Relaxed structures: Fm-3m Cu(111) on P63/mmc Nb2AlC(0001)

13 cells of Cu(111) on 9 of Nb2AlC(0001), with [4-1-3] along [11-20]; the film is strained by +2.1% and +2.1% in the plane and −1.4% along its normal. The learned potential PET-MAD placed the film on the substrate, for up to three pairs of terminations. DFT then relaxed up to 6 Å on each side of the interface, with the rest of the substrate held and the rest of the film rigid, and the same atoms of each slab alone.

The interface (Al18C18Cu78Nb36), relaxed in r2SCAN+rVV10:
150
Lattice="9.2898 0 0 -4.6449 8.0452 0 0 0 38.4" pbc="T T F"
Al 0.005 1.786 7.216
Al 3.101 1.786 7.216
Al 6.198 1.786 7.216
Al -1.544 4.467 7.216
Al 1.553 4.467 7.216
Al 4.649 4.467 7.216
Al -3.092 7.149 7.216
Al 0.005 7.149 7.216
Al 3.101 7.149 7.216
Nb 1.547 0.892 9.431
Nb 4.644 0.892 9.431
Nb 7.74 0.892 9.431
Nb -0.001 3.574 9.431
Nb 3.095 3.574 9.431
Nb 6.192 3.574 9.431
Nb -1.549 6.255 9.431
Nb 1.547 6.255 9.431
Nb 4.644 6.255 9.431
C -0.001 0 10.668
C 3.096 0 10.668
C 6.192 0 10.668
C -1.549 2.682 10.668
C 1.547 2.682 10.668
C 4.644 2.682 10.668
C -3.097 5.364 10.668
C -0.001 5.364 10.668
C 3.096 5.364 10.668
Nb 0 1.788 11.921
Nb 3.097 1.788 11.921
Nb 6.193 1.788 11.921
Nb -1.548 4.47 11.921
Nb 1.548 4.47 11.921
Nb 4.645 4.47 11.921
Nb -3.097 7.151 11.921
Nb 0 7.151 11.921
Nb 3.097 7.151 11.921
Al 1.548 0.894 14.151
Al 4.645 0.894 14.151
Al 7.742 0.894 14.151
Al 0 3.576 14.151
Al 3.097 3.576 14.151
Al 6.193 3.576 14.151
Al -1.548 6.257 14.151
Al 1.548 6.257 14.151
Al 4.645 6.257 14.151
Nb -0.008 1.793 16.39
Nb 3.1 1.789 16.409
Nb 6.184 1.78 16.417
Nb -1.556 4.469 16.394
Nb 1.539 4.471 16.392
Nb 4.643 4.457 16.399
Nb -3.092 7.156 16.396
Nb -0.006 7.158 16.414
Nb 3.08 7.154 16.394
C 1.558 2.686 17.645
C -0.009 5.364 17.648
C 3.095 5.368 17.628
C 6.191 5.361 17.633
C -4.641 8.042 17.62
C 3.097 0.003 17.679
C 4.651 2.682 17.681
C 7.745 2.663 17.653
C 1.538 8.044 17.692
Nb 4.655 6.253 18.84
Nb 1.524 0.91 18.861
Nb 4.636 0.905 18.913
Nb 7.782 0.859 18.877
Nb 0.007 3.572 18.852
Nb 3.101 3.601 18.874
Nb 6.242 3.586 18.882
Nb -1.565 6.235 18.879
Nb 1.556 6.215 18.875
Cu 7.005 1.846 21.145
Cu 0.237 2.072 21.066
Cu 2.704 2.33 21.11
Cu 5.013 3.276 21.128
Cu -1.351 4.135 21.073
Cu 1.255 4.452 21.054
Cu 3.551 5.26 21.069
Cu -3.23 5.659 21.064
Cu -0.249 6.406 21.125
Cu 2.074 7.35 21.129
Cu 4.497 7.708 21.066
Cu -2.246 7.931 21.102
Cu 4.738 0.8 21.393
Cu 0.849 0.641 23.11
Cu 1.462 3.098 23.139
Cu 6.436 4.303 23.113
Cu -0.256 4.947 23.15
Cu 2.191 5.643 23.115
Cu 4.7 6.229 23.12
Cu 7.638 0.137 23.17
Cu 3.258 1.209 23.244
Cu -1.011 2.55 23.157
Cu 3.87 3.751 23.171
Cu -2.028 6.712 23.153
Cu 5.75 1.926 23.264
Cu 0.491 7.424 23.264
Cu 6.171 0.444 25.211
Cu -0.603 1.065 25.178
Cu 1.855 1.68 25.192
Cu 4.341 2.309 25.213
Cu 6.876 2.918 25.2
Cu 0.079 3.523 25.183
Cu 2.55 4.167 25.181
Cu 5.068 4.773 25.158
Cu -1.715 5.352 25.174
Cu 0.791 5.979 25.199
Cu 3.293 6.636 25.157
Cu -3.485 7.237 25.152
Cu -0.997 7.836 25.204
Cu 2.236 0.237 27.203
Cu 4.737 0.856 27.203
Cu 7.239 1.475 27.203
Cu 0.45 2.094 27.203
Cu 2.951 2.713 27.203
Cu 5.452 3.332 27.203
Cu -1.337 3.95 27.203
Cu 1.164 4.569 27.203
Cu 3.666 5.188 27.203
Cu -3.123 5.807 27.203
Cu -0.622 6.426 27.203
Cu 1.879 7.045 27.203
Cu 4.38 7.664 27.203
Cu 7.6 0.024 29.21
Cu 0.812 0.643 29.21
Cu 3.313 1.262 29.21
Cu 5.814 1.881 29.21
Cu -0.975 2.5 29.21
Cu 1.526 3.118 29.21
Cu 4.027 3.737 29.21
Cu 6.528 4.356 29.21
Cu -0.26 4.975 29.21
Cu 2.241 5.594 29.21
Cu 4.742 6.213 29.21
Cu -2.047 6.832 29.21
Cu 0.454 7.45 29.21
Cu 6.171 0.438 31.206
Cu 8.672 1.056 31.206
Cu 1.883 1.675 31.206
Cu 4.385 2.294 31.206
Cu 6.886 2.913 31.206
Cu 0.097 3.532 31.206
Cu 2.598 4.151 31.206
Cu 5.099 4.77 31.206
Cu -1.69 5.389 31.206
Cu 0.812 6.007 31.206
Cu 3.313 6.626 31.206
Cu -3.476 7.245 31.206
Cu -0.975 7.864 31.206

The strained slab of Fm-3m Cu(111) alone (Cu78), relaxed in r2SCAN+rVV10:
78
Lattice="9.2898 0 0 -4.6449 8.0452 0 0 0 23.04" pbc="T T F"
Cu 2.219 0.213 6.516
Cu 4.72 0.832 6.516
Cu 7.221 1.451 6.516
Cu 0.432 2.07 6.516
Cu 2.933 2.689 6.516
Cu 5.435 3.308 6.516
Cu -1.354 3.927 6.516
Cu 1.147 4.545 6.516
Cu 3.648 5.164 6.516
Cu -3.141 5.783 6.516
Cu -0.64 6.402 6.516
Cu 1.862 7.021 6.516
Cu 4.363 7.64 6.516
Cu 7.578 0.008 8.511
Cu 0.789 0.627 8.511
Cu 3.29 1.246 8.511
Cu 5.791 1.865 8.511
Cu -0.997 2.484 8.511
Cu 1.504 3.103 8.511
Cu 4.005 3.721 8.511
Cu 6.506 4.34 8.511
Cu -0.283 4.959 8.511
Cu 2.218 5.578 8.511
Cu 4.719 6.197 8.511
Cu -2.069 6.816 8.511
Cu 0.432 7.435 8.511
Cu 6.147 0.423 10.515
Cu 8.649 1.041 10.515
Cu 1.86 1.66 10.515
Cu 4.361 2.279 10.515
Cu 6.862 2.898 10.515
Cu 0.073 3.517 10.515
Cu 2.574 4.136 10.515
Cu 5.075 4.755 10.515
Cu -1.713 5.373 10.515
Cu 0.788 5.992 10.515
Cu 3.289 6.611 10.515
Cu -3.5 7.23 10.515
Cu -0.999 7.849 10.515
Cu 2.217 0.22 12.521
Cu 4.718 0.838 12.521
Cu 7.219 1.457 12.521
Cu 0.43 2.076 12.521
Cu 2.931 2.695 12.521
Cu 5.433 3.314 12.521
Cu -1.356 3.933 12.521
Cu 1.145 4.551 12.521
Cu 3.646 5.17 12.521
Cu -3.143 5.789 12.521
Cu -0.642 6.408 12.521
Cu 1.86 7.027 12.521
Cu 4.361 7.646 12.521
Cu 7.581 0.006 14.528
Cu 0.792 0.625 14.528
Cu 3.293 1.244 14.528
Cu 5.794 1.863 14.528
Cu -0.994 2.482 14.528
Cu 1.507 3.101 14.528
Cu 4.008 3.72 14.528
Cu 6.509 4.338 14.528
Cu -0.28 4.957 14.528
Cu 2.221 5.576 14.528
Cu 4.722 6.195 14.528
Cu -2.066 6.814 14.528
Cu 0.435 7.433 14.528
Cu 6.152 0.42 16.524
Cu 8.653 1.039 16.524
Cu 1.864 1.658 16.524
Cu 4.365 2.276 16.524
Cu 6.866 2.895 16.524
Cu 0.077 3.514 16.524
Cu 2.579 4.133 16.524
Cu 5.08 4.752 16.524
Cu -1.709 5.371 16.524
Cu 0.792 5.99 16.524
Cu 3.293 6.609 16.524
Cu -3.496 7.227 16.524
Cu -0.994 7.846 16.524

The interface (Al18C18Cu78Nb36), relaxed in r2SCAN+rVV10:
150
Lattice="9.2898 0 0 -4.6449 8.0452 0 0 0 38.4" pbc="T T F"
Nb 0.003 1.786 7.338
Nb 3.099 1.786 7.338
Nb 6.196 1.786 7.338
Nb -1.546 4.468 7.338
Nb 1.551 4.468 7.338
Nb 4.647 4.468 7.338
Nb -3.094 7.15 7.338
Nb 0.003 7.15 7.338
Nb 3.099 7.15 7.338
C -1.546 2.679 8.508
C 1.551 2.679 8.508
C 4.648 2.679 8.508
C -3.094 5.361 8.508
C 0.003 5.361 8.508
C 3.099 5.361 8.508
C -4.642 8.043 8.508
C -1.545 8.043 8.508
C 1.551 8.043 8.508
Nb 1.553 0.893 9.76
Nb 4.649 0.893 9.76
Nb 7.746 0.893 9.76
Nb 0.004 3.575 9.76
Nb 3.101 3.575 9.76
Nb 6.198 3.575 9.76
Nb -1.544 6.256 9.76
Nb 1.553 6.256 9.76
Nb 4.649 6.256 9.76
Al 0 1.788 11.996
Al 3.097 1.788 11.996
Al 6.193 1.788 11.996
Al -1.548 4.47 11.996
Al 1.548 4.47 11.996
Al 4.645 4.47 11.996
Al -3.097 7.151 11.996
Al 0 7.151 11.996
Al 3.097 7.151 11.996
Nb 1.551 0.888 14.224
Nb 4.654 0.89 14.239
Nb 7.74 0.887 14.239
Nb 0.001 3.577 14.224
Nb 3.106 3.573 14.224
Nb 6.202 3.572 14.23
Nb -1.545 6.261 14.23
Nb 1.55 6.261 14.237
Nb 4.647 6.252 14.229
C 3.088 0.004 15.48
C 6.191 0 15.503
C -1.546 2.686 15.479
C 1.545 2.683 15.455
C 4.658 2.677 15.479
C -3.098 5.366 15.478
C -0.004 5.382 15.477
C 3.095 5.359 15.476
C 4.629 8.036 15.477
Nb 0.002 1.785 16.698
Nb 3.084 1.81 16.7
Nb 6.204 1.796 16.736
Nb -1.549 4.481 16.709
Nb 1.527 4.465 16.696
Nb 4.637 4.466 16.709
Nb 3.081 7.132 16.735
Nb -3.116 7.164 16.713
Nb -0.025 7.174 16.739
Al 1.625 0.944 18.93
Al -0.005 3.491 18.927
Al 3.027 3.634 18.93
Al 7.983 0.736 18.968
Al 4.647 1.174 18.973
Al 6.319 3.632 18.955
Al 1.311 6.121 18.97
Al 4.64 6.132 18.958
Al -1.654 6.324 18.958
Cu 0.362 1.765 20.921
Cu 2.945 2.148 20.925
Cu 1.316 4.196 20.919
Cu 5.372 2.822 21.05
Cu -1.372 3.602 21.02
Cu 3.757 4.793 21.024
Cu -3.109 5.386 20.968
Cu -2.401 7.776 21.021
Cu -0.461 5.986 21.055
Cu 4.365 7.376 21.051
Cu 4.756 0.331 21.193
Cu 7.162 1.141 21.173
Cu 2.008 6.687 21.178
Cu 1.542 2.713 23.012
Cu 6.503 3.942 23.042
Cu 4.768 5.851 23.044
Cu -1.995 6.396 23.043
Cu 0.84 0.281 23.057
Cu 3.301 0.838 23.096
Cu -0.959 2.134 23.093
Cu 3.996 3.32 23.058
Cu -0.208 4.545 23.058
Cu 2.285 5.179 23.092
Cu 5.784 1.479 23.159
Cu 0.51 7.012 23.16
Cu 2.994 7.72 23.154
Cu 6.202 0.041 25.134
Cu 8.726 0.67 25.11
Cu 1.913 1.288 25.091
Cu 4.392 1.904 25.112
Cu 6.917 2.521 25.1
Cu 0.141 3.127 25.091
Cu 2.619 3.745 25.092
Cu 5.117 4.377 25.071
Cu -1.659 4.974 25.07
Cu 0.843 5.584 25.113
Cu 3.348 6.225 25.098
Cu -3.433 6.849 25.071
Cu -0.95 7.457 25.099
Cu 4.788 0.459 27.115
Cu 7.289 1.077 27.115
Cu 0.501 1.696 27.115
Cu 3.002 2.315 27.115
Cu 5.503 2.934 27.115
Cu -1.286 3.553 27.115
Cu 1.215 4.172 27.115
Cu 3.716 4.791 27.115
Cu -3.072 5.41 27.115
Cu -0.571 6.028 27.115
Cu 1.93 6.647 27.115
Cu 4.431 7.266 27.115
Cu -2.358 7.885 27.115
Cu 0.862 0.245 29.122
Cu 3.363 0.864 29.122
Cu 5.864 1.483 29.122
Cu -0.924 2.102 29.122
Cu 1.577 2.721 29.122
Cu 4.078 3.34 29.122
Cu 6.579 3.959 29.122
Cu -0.21 4.578 29.122
Cu 2.291 5.196 29.122
Cu 4.793 5.815 29.122
Cu -1.996 6.434 29.122
Cu 0.505 7.053 29.122
Cu 3.006 7.672 29.122
Cu 6.222 0.04 31.118
Cu 8.723 0.659 31.118
Cu 1.934 1.278 31.118
Cu 4.435 1.897 31.118
Cu 6.936 2.516 31.118
Cu 0.148 3.135 31.118
Cu 2.649 3.753 31.118
Cu 5.15 4.372 31.118
Cu -1.639 4.991 31.118
Cu 0.862 5.61 31.118
Cu 3.363 6.229 31.118
Cu -3.425 6.848 31.118
Cu -0.924 7.466 31.118
